Relaxed surfaces of CaLiFeF6 (P-31c)

Miller indices refer to the conventional cell with roughly a = 5.1 Å, c = 9.8 Å. A slab's termination, or an adsorbate's site, needn't be the most stable one. Unless it was free, the lattice is the bulk crystal's, which may come from another functional.

A (10-12) slab (8 Ca, 48 F, 8 Fe and 8 Li atoms), relaxed in r2SCAN:
72
Lattice="5.1069 0 0 0 13.2132 0 0 0 27.3098" pbc="T T F"
F 4.106 3.589 7.513
F 1.52 10.064 7.61
F 3.353 6.184 7.842
F 0.788 12.982 7.835
Li 0.171 11.331 8.207
Fe 2.724 4.478 8.328
F 1.779 2.787 8.377
F 4.108 9.213 8.418
Ca 2.539 0.598 8.676
F 0.985 5.23 8.666
Ca 5.088 7.284 8.821
F 3.455 11.741 8.823
Li 0.111 3.374 9.087
Fe 2.544 10.043 9.156
F 4.362 1.691 9.634
F 1.816 8.261 9.637
F 3.477 4.427 10.033
F 1.017 10.966 9.976
F 1.654 0.685 10.744
F 4.238 7.191 10.867
F 0.807 3.284 11.023
F 3.325 9.918 10.977
Fe 0.038 1.534 11.384
Li 2.559 8.151 11.464
F 4.285 13.036 11.686
F 1.584 6.337 11.802
Ca 5.099 10.912 11.967
Ca 2.533 4.291 12.13
F 3.574 2.281 12.239
F 0.868 8.825 12.301
Li 2.594 0.528 12.494
Fe 0.003 7.124 12.606
F 1.815 11.935 12.927
F 4.359 5.366 12.951
F 0.932 1.477 13.113
F 3.504 7.987 13.251
F 4.156 10.928 14.059
F 1.622 4.225 14.197
F 3.301 0.336 14.359
F 0.738 6.98 14.383
Fe 2.55 11.791 14.704
Li 5.067 5.174 14.816
F 1.685 10.09 15.01
F 4.086 3.42 15.071
Ca 0.021 1.41 15.18
Ca 2.561 8.003 15.343
F 0.97 12.578 15.508
F 3.376 5.879 15.624
Li 5.102 10.765 15.846
Fe 2.516 4.168 15.926
F 1.747 2.417 16.287
F 4.335 8.997 16.333
F 3.422 11.724 16.443
F 0.9 5.017 16.566
F 4.183 1.275 17.277
F 1.536 7.949 17.334
F 3.298 4.01 17.676
F 0.737 10.654 17.673
Li 2.442 2.328 18.223
Fe 0.01 8.872 18.154
F 4.205 7.174 18.487
Ca 2.573 11.63 18.489
F 1.569 0.471 18.643
Ca 0.014 5.103 18.634
F 0.774 2.915 18.933
F 3.552 9.701 18.892
Fe 4.937 1.223 18.982
Li 2.382 7.584 19.103
F 1.765 5.933 19.475
F 4.307 12.731 19.468
F 1.034 8.851 19.7
F 3.555 2.113 19.796

A (11-24) slab (12 Ca, 72 F, 12 Fe and 12 Li atoms), relaxed in r2SCAN:
108
Lattice="8.8454 0 0 0 14.1658 0 0 0 24.412" pbc="T T F"
F 4.074 6.69 7.435
F 4.773 13.772 7.434
F 4.222 4.012 7.513
F 7.077 6.426 7.527
F 4.625 11.094 7.514
F 1.77 13.51 7.526
Li 5.953 4.924 7.744
Li 2.895 12.008 7.744
F 1.538 6.582 7.811
F 7.309 13.666 7.812
F 6.778 3.268 8.033
F 1.569 3.92 8.012
Fe 2.849 5.308 8.022
F 2.069 10.352 8.034
F 7.279 11.004 8.011
Fe 5.998 12.391 8.022
Ca 4.929 1.858 8.052
Ca 3.918 8.942 8.053
F 0.232 1.194 9.244
F 3.061 1.262 9.204
F 5.787 8.345 9.204
F 8.614 8.277 9.244
Fe 7.192 6.977 9.294
Fe 1.655 14.06 9.294
Ca 8.644 3.425 9.388
Ca 0.203 10.508 9.388
F 5.904 5.509 9.573
F 2.943 12.592 9.573
F 6.171 1.161 9.658
Li 1.204 7.017 9.656
F 2.674 8.245 9.658
Li 7.643 14.1 9.656
F 8.609 5.69 9.768
F 0.238 12.773 9.767
F 3.046 5.442 9.86
F 5.801 12.524 9.86
F 4.633 2.966 10.954
F 1.51 3.096 11.043
F 4.213 10.049 10.952
F 7.338 10.179 11.043
Li 3.058 1.72 11.184
Li 5.788 8.802 11.184
F 1.827 0.188 11.265
F 7.303 3.076 11.263
F 7.02 7.271 11.265
F 1.544 10.159 11.263
Ca 4.744 5.273 11.448
Ca 4.103 12.356 11.448
Fe 5.996 1.657 11.532
Fe 2.85 8.74 11.532
F 7.42 0.353 11.643
F 1.426 7.436 11.643
F 4.541 0.418 11.685
F 4.306 7.501 11.684
F 0.118 4.824 12.727
F 8.729 11.907 12.728
F 2.998 4.889 12.769
F 5.849 11.972 12.769
Fe 1.573 3.585 12.88
Fe 7.273 10.668 12.88
Ca 8.525 7.051 12.964
Ca 0.321 14.134 12.964
F 2.88 2.166 13.149
F 6.25 5.054 13.147
F 5.967 9.249 13.149
F 2.597 12.137 13.147
Li 7.481 3.522 13.228
Li 1.366 10.605 13.228
F 5.932 2.146 13.369
F 2.915 9.229 13.369
F 0.21 2.275 13.458
F 8.636 9.358 13.46
F 4.66 6.634 14.644
F 1.378 6.883 14.552
F 4.187 13.717 14.644
F 7.468 13.966 14.552
F 1.748 4.08 14.754
Li 3.22 5.307 14.756
F 7.365 6.815 14.839
F 7.096 11.163 14.754
Li 5.626 12.391 14.756
F 1.481 13.899 14.839
Ca 4.221 1.817 15.024
Ca 4.626 8.9 15.024
Fe 6.078 5.347 15.118
Fe 2.769 12.431 15.118
F 4.655 4.048 15.168
F 7.483 3.98 15.208
F 1.364 11.063 15.208
F 4.191 11.131 15.168
F 5.991 1.322 16.4
F 2.356 1.973 16.379
Ca 0.506 3.383 16.36
Fe 1.575 7.017 16.39
F 2.857 8.404 16.401
F 6.492 9.055 16.378
Ca 8.341 10.466 16.359
Fe 7.272 14.1 16.39
F 2.886 5.742 16.6
F 5.96 12.826 16.601
Li 1.53 0.317 16.667
Li 7.317 7.399 16.668
F 8.645 1.23 16.899
F 6.193 5.898 16.886
F 0.202 8.314 16.898
F 2.654 12.981 16.885
F 0.35 5.636 16.978
F 8.496 12.718 16.977

A (2-1-14) slab (12 Ca, 72 F, 12 Fe and 12 Li atoms), relaxed in r2SCAN with the first 48 atoms held:
108
Lattice="8.8454 0 0 0 14.1658 0 0 0 26.449" pbc="T T F"
F 7.295 1.353 10.899
F 1.551 8.436 10.899
F 4.375 1.197 11.049
F 1.599 1.293 10.957
F 4.471 8.28 11.049
F 7.246 8.376 10.957
F 8.797 3.481 11.862
F 0.048 10.564 11.862
F 2.872 3.326 12.011
F 6.022 3.386 11.954
F 5.974 10.409 12.011
F 2.824 10.469 11.954
Fe 2.948 1.419 12.34
Li 5.897 1.419 12.34
Ca 4.423 4.96 12.34
Li 2.948 8.502 12.34
Fe 5.897 8.502 12.34
Ca 4.423 12.043 12.34
F 2.824 6.535 12.726
F 5.974 6.595 12.668
F 6.022 13.618 12.726
F 2.872 13.678 12.668
F 0.048 6.439 12.818
F 8.797 13.522 12.818
F 4.375 1.64 13.631
F 4.471 8.723 13.631
F 1.599 1.545 13.723
F 7.246 8.628 13.723
F 7.295 1.485 13.781
F 1.551 8.568 13.781
Ca 0 3.119 14.109
Fe 1.474 6.661 14.109
Li 7.371 6.661 14.109
Ca 0 10.202 14.109
Li 1.474 13.744 14.109
Fe 7.371 13.744 14.109
F 1.551 4.754 14.438
F 7.295 11.837 14.438
F 7.246 4.694 14.495
F 1.599 11.777 14.495
F 4.471 4.598 14.587
F 4.375 11.681 14.587
F 0.048 6.882 15.4
F 8.797 13.965 15.4
F 5.974 6.726 15.55
F 2.824 6.787 15.492
F 2.872 13.809 15.55
F 6.022 13.869 15.492
F 4.357 4.84 7.546
F 4.488 11.923 7.546
F 2.911 7.016 8.389
F 5.934 14.099 8.389
F 2.856 0.051 8.463
F 5.989 7.134 8.463
Ca 4.332 1.531 8.848
Fe 3.11 5.199 8.835
Li 5.929 5.36 8.765
Ca 4.513 8.614 8.848
Fe 5.735 12.282 8.835
Li 2.916 12.443 8.765
F 2.859 3.293 9.085
F 5.987 10.376 9.085
F 5.957 3.148 9.189
F 2.889 10.231 9.19
F 8.771 2.907 9.325
F 0.074 9.99 9.325
F 1.503 5.31 9.901
F 7.343 12.393 9.901
F 7.354 5.185 10.128
F 1.491 12.268 10.128
F 4.415 5.435 10.157
F 4.431 12.518 10.157
Li 1.409 3.241 10.454
Fe 7.372 3.259 10.507
Fe 1.473 10.342 10.507
Li 7.437 10.323 10.454
Ca 8.821 6.834 10.605
Ca 0.024 13.917 10.605
Ca 4.447 1.245 15.843
Ca 4.398 8.328 15.843
Fe 5.896 4.82 15.942
Fe 2.949 11.903 15.942
Li 3.014 4.839 15.995
Li 5.832 11.922 15.995
F 0.008 2.645 16.292
F 5.914 2.894 16.321
F 8.837 9.728 16.292
F 2.931 9.977 16.321
F 2.92 2.769 16.548
F 5.926 9.852 16.548
F 4.497 5.172 17.124
F 4.348 12.255 17.124
F 7.311 4.932 17.259
F 1.534 12.015 17.259
F 1.564 4.787 17.364
F 7.282 11.87 17.364
Fe 1.313 2.881 17.614
Ca 0.09 6.549 17.601
Fe 7.533 9.964 17.614
Ca 8.755 13.632 17.601
Li 7.339 2.719 17.684
Li 1.506 9.802 17.684
F 7.279 0.946 17.986
F 1.567 8.029 17.986
F 1.512 1.064 18.06
F 7.334 8.147 18.06
F 0.065 3.24 18.903
F 8.78 10.323 18.903

A (11-20) slab (10 Ca, 60 F, 10 Fe and 10 Li atoms), relaxed in r2SCAN:
90
Lattice="8.8454 0 0 0 9.8157 0 0 0 27.1358" pbc="T T F"
F 1.405 1.169 7.537
F 7.44 6.075 7.536
F 7.127 1.296 7.637
F 4.433 1.714 7.58
F 1.72 6.202 7.637
F 4.413 6.623 7.578
Li 2.742 2.034 8.27
Li 6.104 6.941 8.269
Ca 8.785 0.044 8.509
Fe 5.859 2.332 8.549
Ca 0.061 4.952 8.509
Fe 2.987 7.24 8.548
F 7.331 3.433 9.186
F 4.689 3.676 9.219
F 1.515 8.341 9.184
F 4.157 8.583 9.22
F 1.602 3.461 9.342
F 7.244 8.368 9.341
F 2.854 1.343 10.145
F 5.945 1.322 10.145
F 2.901 6.231 10.145
F 5.991 6.251 10.145
F 0.05 1.348 10.334
F 8.796 6.255 10.334
Fe 1.509 2.448 10.981
Li 7.426 2.474 11.012
Li 1.419 7.381 11.011
Fe 7.336 7.355 10.98
Ca 4.467 4.873 11.081
Ca 4.379 9.78 11.081
F 0.093 3.563 11.709
F 8.753 8.47 11.709
F 2.845 3.517 11.88
F 6.001 8.425 11.88
F 6.048 3.528 11.962
F 2.798 8.436 11.962
F 1.567 1.367 12.606
F 7.279 6.274 12.606
F 7.272 1.37 12.701
F 1.573 6.278 12.701
F 4.493 1.359 12.877
F 4.353 6.267 12.877
Ca 0 0 13.568
Li 2.941 2.454 13.568
Fe 5.93 2.454 13.568
Ca 0 4.908 13.568
Fe 2.916 7.362 13.568
Li 5.905 7.362 13.568
F 4.493 3.549 14.259
F 4.353 8.457 14.259
F 7.272 3.537 14.435
F 1.573 8.445 14.435
F 1.567 3.541 14.53
F 7.279 8.449 14.53
F 6.048 1.38 15.174
F 2.798 6.288 15.174
F 2.845 1.391 15.256
F 6.001 6.298 15.256
F 0.093 1.345 15.426
F 8.753 6.253 15.426
Ca 4.467 0.035 16.055
Li 7.426 2.434 16.124
Ca 4.379 4.943 16.055
Li 1.419 7.342 16.124
Fe 1.509 2.46 16.155
Fe 7.336 7.368 16.156
F 0.05 3.56 16.801
F 8.796 8.468 16.801
F 2.854 3.565 16.991
F 5.945 3.585 16.991
F 2.901 8.493 16.991
F 5.991 8.472 16.991
F 1.602 1.447 17.794
F 7.244 6.355 17.795
F 4.689 1.232 17.917
F 4.157 6.14 17.916
F 7.331 1.475 17.95
F 1.515 6.382 17.952
Fe 5.859 2.576 18.587
Ca 8.785 4.863 18.627
Fe 2.987 7.484 18.587
Ca 0.061 9.772 18.627
Li 2.742 2.874 18.866
Li 6.104 7.783 18.867
F 7.127 3.612 19.499
F 1.72 8.521 19.498
F 4.433 3.194 19.556
F 1.405 3.739 19.599
F 4.413 8.1 19.558
F 7.44 8.649 19.6
